Relaxed crystal structures

LuZn3P3 (P63/mmc), relaxed in r2SCAN:
{"group": "P6_3/mmc", "cell": {"a": 3.944, "c": 19.675}, "sites": [["Lu", "2a", 0, 0, 0], ["Zn", "2c", "1/3", "2/3", 0.25], ["Zn", "4f", "1/3", "2/3", 0.6283], ["P", "2d", "1/3", "2/3", 0.75], ["P", "4f", "1/3", "2/3", 0.0824]]}

LuZn3P3 (Cmcm), no spin, relaxed in r2SCAN:
{"group": "Cmcm", "cell": {"a": 3.94, "b": 6.836, "c": 19.65}, "sites": [["Lu", "4a", 0, 0, 0], ["Zn", "4c", 0, 0.3057, 0.25], ["Zn", "8f", 0, 0.3323, 0.6285], ["P", "4c", 0, 0.6379, 0.25], ["P", "8f", 0, 0.3335, 0.0826]]}

Ba2Zn2Sb2O (P63/mmc), relaxed in r2SCAN:
{"group": "P6_3/mmc", "cell": {"a": 4.6, "c": 20.263}, "sites": [["Ba", "2a", 0, 0, 0], ["Ba", "2b", 0, 0, 0.25], ["Zn", "4f", "1/3", "2/3", 0.1497], ["Sb", "4f", "1/3", "2/3", 0.6131], ["O", "2c", "1/3", "2/3", 0.25]]}
